Relaxed structures: Pm-3m YPd3(100) on Pnma BaH2(001)

5 cells of YPd3(100) on 3 of BaH2(001), with [010] along [010]; the film is strained by +1.1% and −0.9% in the plane and −0.1% along its normal. The learned potential PET-MAD placed the film on the substrate, for up to three pairs of terminations. DFT then relaxed up to 6 Å on each side of the interface, with the rest of the substrate held and the rest of the film rigid, and the same atoms of each slab alone.

The interface (30 Ba, 60 H, 45 Pd and 15 Y atoms), relaxed in r2SCAN+rVV10:
150
Lattice="4.1273 0 0 0 20.2392 0 0 0 43.2" pbc="T T F"
H 1.046 6.551 6.828
H 1.046 13.297 6.828
H 1.046 20.043 6.828
Ba 3.101 5.079 7.051
Ba 3.101 11.825 7.051
Ba 3.101 18.571 7.051
H 3.098 2.511 7.254
H 3.098 9.258 7.254
H 3.098 16.004 7.254
H 1.034 4.31 8.412
H 1.034 11.056 8.412
H 1.034 17.803 8.412
Ba 1.034 1.731 8.706
Ba 1.034 8.478 8.706
Ba 1.034 15.224 8.706
H 3.092 6.496 9.312
H 3.092 13.242 9.312
H 3.092 19.989 9.312
H 3.093 3.169 10.354
H 3.093 9.916 10.354
H 3.093 16.662 10.354
Ba 1.033 5.122 10.877
Ba 1.033 11.869 10.877
Ba 1.033 18.615 10.877
H 1.031 0.974 11.221
H 1.031 7.721 11.221
H 1.031 14.467 11.221
H 3.095 5.764 12.3
H 3.095 12.511 12.3
H 3.095 19.257 12.3
Ba 3.095 1.619 12.644
Ba 3.095 8.365 12.644
Ba 3.095 15.112 12.644
H 1.032 3.572 13.177
H 1.032 10.318 13.177
H 1.032 17.065 13.177
H 1.032 0.199 14.239
H 1.032 6.945 14.239
H 1.032 13.692 14.239
Ba 3.095 4.992 14.772
Ba 3.095 11.739 14.772
Ba 3.095 18.485 14.772
H 3.095 2.391 15.116
H 3.095 9.137 15.116
H 3.095 15.884 15.116
H 1.032 4.355 16.213
H 1.032 11.102 16.213
H 1.032 17.848 16.213
Ba 1.032 1.754 16.558
Ba 1.032 8.501 16.558
Ba 1.032 15.247 16.558
H 3.095 6.548 17.09
H 3.095 13.294 17.09
H 3.095 20.04 17.09
H 3.095 3.174 18.152
H 3.095 9.921 18.152
H 3.095 16.667 18.152
Ba 1.032 5.127 18.685
Ba 1.032 11.874 18.685
Ba 1.032 18.62 18.685
H 1.032 0.982 19.029
H 1.032 7.729 19.029
H 1.032 14.475 19.029
H 3.103 5.733 20.058
H 3.095 19.196 20.145
H 3.096 12.427 20.18
Ba 3.09 1.578 20.353
Ba 3.102 8.36 20.375
Ba 3.115 15.085 20.419
H 1.036 3.51 21.046
H 1.043 10.278 21.172
H 1.081 17.065 21.165
H 1.083 6.771 21.696
H 1.002 0.097 21.93
H 1.013 13.541 21.928
Ba 3.18 5.016 22.541
H 3.068 2.495 22.645
H 3.229 16.105 22.711
H 3.125 9.117 22.791
Ba 3.075 11.712 22.83
Ba 3.066 18.619 22.759
Ba 0.995 2.023 23.934
Ba 1.074 8.18 23.982
Ba 1.2 15.334 23.955
H 1.126 4.695 24.128
H 0.938 11.791 24.842
H 0.906 18.163 24.879
H 3.179 0.238 25.099
H 2.928 6.025 25.138
H 3.172 13.764 25.151
Pd 1.629 5.048 25.805
Pd 1.817 12.962 25.941
Pd 3.965 19.157 25.902
Pd 3.974 10.997 25.995
Pd 1.875 17.296 26.085
Pd 1.912 0.816 26.221
Pd 3.732 3.067 26.222
Pd 3.701 7.156 26.201
Pd 3.651 15.126 26.222
Pd 1.877 9.232 26.333
Pd 3.917 0.975 28.147
Pd 3.831 5.044 28.134
Pd 3.83 13.104 28.149
Pd 3.841 17.145 28.124
Y 1.766 3.043 28.171
Y 1.743 7.028 28.181
Pd 3.866 9.082 28.227
Y 1.786 11.15 28.218
Y 1.712 15.126 28.178
Y 1.813 19.144 28.192
Pd 1.795 0.98 30.171
Pd 3.835 3.01 30.183
Pd 1.765 5.027 30.193
Pd 3.828 7.036 30.196
Pd 1.779 9.076 30.208
Pd 3.839 11.116 30.208
Pd 1.768 13.14 30.204
Pd 3.819 15.143 30.183
Pd 1.775 17.158 30.189
Pd 3.855 19.192 30.174
Pd 3.837 0.982 32.218
Y 1.771 3.004 32.212
Pd 3.837 5.03 32.218
Y 1.771 7.052 32.212
Pd 3.837 9.078 32.218
Y 1.771 11.1 32.212
Pd 3.837 13.126 32.218
Y 1.771 15.148 32.212
Pd 3.837 17.173 32.218
Y 1.771 19.196 32.212
Pd 1.774 0.981 34.283
Pd 3.837 3.005 34.275
Pd 1.774 5.029 34.283
Pd 3.837 7.053 34.275
Pd 1.774 9.077 34.283
Pd 3.837 11.101 34.275
Pd 1.774 13.125 34.283
Pd 3.837 15.149 34.275
Pd 1.774 17.173 34.283
Pd 3.837 19.196 34.275
Pd 3.835 0.981 36.123
Pd 3.835 5.028 36.123
Pd 3.835 9.076 36.123
Pd 3.835 13.124 36.123
Pd 3.835 17.172 36.123
Y 1.774 3.008 36.363
Y 1.774 7.056 36.363
Y 1.774 11.104 36.363
Y 1.774 15.151 36.363
Y 1.774 19.199 36.363

The strained slab of Pm-3m YPd3(100) alone (45 Pd and 15 Y atoms), relaxed in r2SCAN+rVV10:
60
Lattice="4.1273 0 0 0 20.2392 0 0 0 24" pbc="T T F"
Pd 1.82 0.959 6.92
Pd 3.884 2.983 6.926
Pd 1.82 5.007 6.92
Pd 3.884 7.03 6.926
Pd 1.82 9.054 6.92
Pd 3.884 11.078 6.926
Pd 1.82 13.102 6.92
Pd 3.884 15.126 6.926
Pd 1.82 17.15 6.92
Pd 3.884 19.174 6.926
Pd 3.884 0.959 8.908
Y 1.821 2.982 8.877
Pd 3.884 5.006 8.908
Y 1.821 7.03 8.877
Pd 3.884 9.054 8.908
Y 1.821 11.078 8.877
Pd 3.884 13.102 8.908
Y 1.821 15.126 8.877
Pd 3.884 17.15 8.908
Y 1.821 19.174 8.877
Pd 1.821 0.958 10.932
Pd 3.885 2.983 10.922
Pd 1.821 5.006 10.932
Pd 3.885 7.03 10.922
Pd 1.821 9.054 10.932
Pd 3.885 11.078 10.922
Pd 1.821 13.102 10.932
Pd 3.885 15.126 10.922
Pd 1.821 17.15 10.932
Pd 3.885 19.174 10.922
Pd 3.886 0.959 12.938
Y 1.821 2.981 12.932
Pd 3.886 5.007 12.938
Y 1.821 7.029 12.932
Pd 3.886 9.055 12.938
Y 1.821 11.077 12.932
Pd 3.886 13.103 12.938
Y 1.821 15.125 12.932
Pd 3.886 17.15 12.938
Y 1.821 19.173 12.932
Pd 1.823 0.958 15.003
Pd 3.886 2.982 14.995
Pd 1.823 5.006 15.003
Pd 3.886 7.03 14.995
Pd 1.823 9.054 15.003
Pd 3.886 11.078 14.995
Pd 1.823 13.102 15.003
Pd 3.886 15.126 14.995
Pd 1.823 17.15 15.003
Pd 3.886 19.173 14.995
Pd 3.885 0.958 16.843
Pd 3.885 5.005 16.843
Pd 3.885 9.053 16.843
Pd 3.885 13.101 16.843
Pd 3.885 17.149 16.843
Y 1.824 2.985 17.083
Y 1.824 7.033 17.083
Y 1.824 11.081 17.083
Y 1.824 15.128 17.083
Y 1.824 19.176 17.083

The interface (30 Ba, 60 H, 45 Pd and 15 Y atoms), relaxed in r2SCAN+rVV10:
150
Lattice="4.1273 0 0 0 20.2392 0 0 0 43.2" pbc="T T F"
H 1.046 6.551 6.57
H 1.046 13.297 6.57
H 1.046 20.043 6.57
Ba 3.101 5.079 6.793
Ba 3.101 11.825 6.793
Ba 3.101 18.571 6.793
H 3.098 2.511 6.995
H 3.098 9.258 6.995
H 3.098 16.004 6.995
H 1.034 4.31 8.154
H 1.034 11.056 8.154
H 1.034 17.803 8.154
Ba 1.034 1.731 8.448
Ba 1.034 8.478 8.448
Ba 1.034 15.224 8.448
H 3.092 6.496 9.054
H 3.092 13.242 9.054
H 3.092 19.989 9.054
H 3.093 3.169 10.096
H 3.093 9.916 10.096
H 3.093 16.662 10.096
Ba 1.033 5.122 10.619
Ba 1.033 11.869 10.619
Ba 1.033 18.615 10.619
H 1.031 0.974 10.963
H 1.031 7.721 10.963
H 1.031 14.467 10.963
H 3.095 5.764 12.042
H 3.095 12.511 12.042
H 3.095 19.257 12.042
Ba 3.095 1.619 12.386
Ba 3.095 8.365 12.386
Ba 3.095 15.112 12.386
H 1.032 3.572 12.919
H 1.032 10.318 12.919
H 1.032 17.065 12.919
H 1.032 0.199 13.98
H 1.032 6.945 13.98
H 1.032 13.692 13.98
Ba 3.095 4.992 14.514
Ba 3.095 11.739 14.514
Ba 3.095 18.485 14.514
H 3.095 2.391 14.858
H 3.095 9.137 14.858
H 3.095 15.884 14.858
H 1.032 4.355 15.955
H 1.032 11.102 15.955
H 1.032 17.848 15.955
Ba 1.032 1.754 16.299
Ba 1.032 8.501 16.299
Ba 1.032 15.247 16.299
H 3.095 6.548 16.832
H 3.095 13.294 16.832
H 3.095 20.04 16.832
H 3.095 3.174 17.894
H 3.095 9.921 17.894
H 3.095 16.667 17.894
Ba 1.032 5.127 18.427
Ba 1.032 11.874 18.427
Ba 1.032 18.62 18.427
H 1.032 0.982 18.771
H 1.032 7.729 18.771
H 1.032 14.475 18.771
H 3.095 19.326 19.651
H 3.095 5.65 19.962
H 3.095 12.423 19.959
Ba 3.095 15.047 20.108
Ba 3.095 1.6 20.154
Ba 3.095 8.341 20.294
H 1.032 16.957 20.64
H 1.031 3.526 20.899
H 1.031 10.264 20.944
H 1.032 0.001 21.29
H 1.031 6.637 21.742
H 1.031 13.635 21.752
Ba 3.095 18.458 21.977
H 3.095 16.017 22.381
Ba 3.094 4.714 22.504
Ba 3.095 12.024 22.606
H 3.095 2.051 22.81
H 3.094 9.456 22.819
H 1.031 18.264 23.467
Ba 1.03 8.321 23.844
Ba 1.031 15.622 23.768
Ba 1.031 0.705 23.932
H 3.094 6.675 24.172
H 3.095 14.127 24.24
H 3.095 19.494 24.35
H 1.028 4.006 24.72
H 1.029 11.735 24.782
Pd 1.031 4.258 26.375
Pd 1.031 12.239 26.403
Y 3.095 18.459 26.418
Y 3.095 6.247 26.454
Y 3.095 14.238 26.511
Y 3.095 10.321 26.644
Y 3.095 2.346 26.676
Pd 1.031 16.348 26.698
Pd 1.031 0.286 26.817
Pd 1.031 8.291 26.782
Pd 3.095 4.293 28.522
Pd 1.031 6.187 28.495
Pd 3.095 12.318 28.523
Pd 1.031 14.26 28.479
Pd 3.095 16.364 28.492
Pd 1.031 18.398 28.506
Pd 3.095 0.198 28.56
Pd 1.031 2.334 28.58
Pd 3.095 8.254 28.564
Pd 1.031 10.358 28.577
Pd 1.031 16.369 30.546
Pd 1.031 0.19 30.577
Y 3.095 2.224 30.62
Pd 1.031 4.256 30.616
Y 3.095 6.267 30.606
Pd 1.031 8.276 30.579
Y 3.095 10.304 30.621
Pd 1.031 12.34 30.605
Y 3.095 14.363 30.579
Y 3.095 18.389 30.589
Pd 3.095 0.191 32.597
Pd 1.031 2.214 32.599
Pd 3.095 4.239 32.597
Pd 1.031 6.262 32.599
Pd 3.095 8.287 32.597
Pd 1.031 10.309 32.599
Pd 3.095 12.335 32.597
Pd 1.031 14.357 32.599
Pd 3.095 16.383 32.597
Pd 1.031 18.405 32.599
Pd 1.031 0.193 34.628
Pd 1.031 4.241 34.628
Pd 1.031 8.289 34.628
Pd 1.031 12.336 34.628
Pd 1.031 16.384 34.628
Y 3.096 2.216 34.663
Y 3.096 6.264 34.663
Y 3.096 10.312 34.663
Y 3.096 14.36 34.663
Y 3.096 18.407 34.663
Pd 3.093 0.192 36.608
Pd 1.03 2.217 36.601
Pd 3.093 4.24 36.608
Pd 1.03 6.265 36.601
Pd 3.093 8.288 36.608
Pd 1.03 10.312 36.601
Pd 3.093 12.336 36.608
Pd 1.03 14.36 36.601
Pd 3.093 16.384 36.608
Pd 1.03 18.408 36.601

The strained slab of Pm-3m YPd3(100) alone (45 Pd and 15 Y atoms), relaxed in r2SCAN+rVV10:
60
Lattice="4.1273 0 0 0 20.2392 0 0 0 24" pbc="T T F"
Y 3.094 2.19 7.014
Y 3.094 6.238 7.014
Y 3.094 10.286 7.014
Y 3.094 14.334 7.014
Y 3.094 18.382 7.014
Pd 1.03 0.166 7.165
Pd 1.03 4.214 7.165
Pd 1.03 8.262 7.165
Pd 1.03 12.31 7.165
Pd 1.03 16.358 7.165
Pd 3.094 0.166 9.019
Pd 1.03 2.19 9.025
Pd 3.094 4.214 9.019
Pd 1.03 6.238 9.025
Pd 3.094 8.262 9.019
Pd 1.03 10.286 9.025
Pd 3.094 12.31 9.019
Pd 1.03 14.334 9.025
Pd 3.094 16.358 9.019
Pd 1.03 18.381 9.025
Pd 1.031 0.166 11.061
Y 3.094 2.19 11.074
Pd 1.031 4.214 11.061
Y 3.094 6.238 11.074
Pd 1.031 8.262 11.061
Y 3.094 10.286 11.074
Pd 1.031 12.31 11.061
Y 3.094 14.334 11.074
Pd 1.031 16.357 11.061
Y 3.094 18.381 11.074
Pd 3.095 0.167 13.073
Pd 1.03 2.189 13.075
Pd 3.095 4.215 13.073
Pd 1.03 6.237 13.075
Pd 3.095 8.262 13.073
Pd 1.03 10.285 13.075
Pd 3.095 12.31 13.073
Pd 1.03 14.333 13.075
Pd 3.095 16.358 13.073
Pd 1.03 18.381 13.075
Pd 1.031 0.168 15.104
Y 3.095 2.192 15.14
Pd 1.031 4.216 15.104
Y 3.095 6.239 15.14
Pd 1.031 8.264 15.104
Y 3.095 10.287 15.14
Pd 1.031 12.312 15.104
Y 3.095 14.335 15.14
Pd 1.031 16.36 15.104
Y 3.095 18.383 15.14
Pd 3.093 0.168 17.084
Pd 1.029 2.192 17.077
Pd 3.093 4.216 17.084
Pd 1.029 6.24 17.077
Pd 3.093 8.264 17.084
Pd 1.029 10.288 17.077
Pd 3.093 12.311 17.084
Pd 1.029 14.336 17.077
Pd 3.093 16.359 17.084
Pd 1.029 18.383 17.077
